Relaxed crystal structures

ZrPdSn (F-43m), relaxed in r2SCAN:
{"group": "F-43m", "cell": {"a": 6.357}, "sites": [["Zr", "4a", 0, 0, 0], ["Pd", "4c", 0.25, 0.25, 0.25], ["Sn", "4b", 0.5, 0.5, 0.5]]}

ZrPtSn (F-43m), relaxed in r2SCAN:
{"group": "F-43m", "cell": {"a": 6.377}, "sites": [["Zr", "4a", 0, 0, 0], ["Pt", "4c", 0.25, 0.25, 0.25], ["Sn", "4b", 0.5, 0.5, 0.5]]}

ZrPtGe (F-43m), relaxed in r2SCAN:
{"group": "F-43m", "cell": {"a": 6.17}, "sites": [["Zr", "4a", 0, 0, 0], ["Pt", "4c", 0.25, 0.25, 0.25], ["Ge", "4b", 0.5, 0.5, 0.5]]}

ZrPtSi (F-43m), relaxed in r2SCAN:
{"group": "F-43m", "cell": {"a": 6.107}, "sites": [["Zr", "4a", 0, 0, 0], ["Pt", "4c", 0.25, 0.25, 0.25], ["Si", "4b", 0.5, 0.5, 0.5]]}

ZrIrAs (F-43m), relaxed in r2SCAN:
{"group": "F-43m", "cell": {"a": 6.123}, "sites": [["Zr", "4a", 0, 0, 0], ["Ir", "4c", 0.25, 0.25, 0.25], ["As", "4b", 0.5, 0.5, 0.5]]}

ZrOsTe (F-43m), relaxed in r2SCAN:
{"group": "F-43m", "cell": {"a": 6.327}, "sites": [["Zr", "4a", 0, 0, 0], ["Os", "4c", 0.25, 0.25, 0.25], ["Te", "4b", 0.5, 0.5, 0.5]]}

ZrCoAs (F-43m), relaxed in r2SCAN:
{"group": "F-43m", "cell": {"a": 5.804}, "sites": [["Zr", "4a", 0, 0, 0], ["Co", "4c", 0.25, 0.25, 0.25], ["As", "4b", 0.5, 0.5, 0.5]]}

ZrNiGe (F-43m), relaxed in r2SCAN:
{"group": "F-43m", "cell": {"a": 5.856}, "sites": [["Zr", "4a", 0, 0, 0], ["Ni", "4c", 0.25, 0.25, 0.25], ["Ge", "4b", 0.5, 0.5, 0.5]]}

ZrIrSb (F-43m), relaxed in HSEsol:
{"group": "F-43m", "cell": {"a": 6.26}, "sites": [["Zr", "4a", 0, 0, 0], ["Ir", "4c", 0.25, 0.25, 0.25], ["Sb", "4b", 0.5, 0.5, 0.5]]}

ZrAuGa (F-43m), relaxed in HSEsol:
{"group": "F-43m", "cell": {"a": 6.208}, "sites": [["Zr", "4a", 0, 0, 0], ["Au", "4c", 0.25, 0.25, 0.25], ["Ga", "4b", 0.5, 0.5, 0.5]]}

ZrPdGe (F-43m), relaxed in r2SCAN:
{"group": "F-43m", "cell": {"a": 6.133}, "sites": [["Zr", "4a", 0, 0, 0], ["Pd", "4c", 0.25, 0.25, 0.25], ["Ge", "4b", 0.5, 0.5, 0.5]]}

ZrPtGe (Pnma), relaxed in r2SCAN:
{"group": "Pnma", "cell": {"a": 6.695, "b": 3.987, "c": 7.699}, "sites": [["Zr", "4c", 0.0272, 0.25, 0.1832], ["Pt", "4c", 0.1442, 0.25, 0.5642], ["Ge", "4c", 0.2542, 0.25, 0.8791]]}
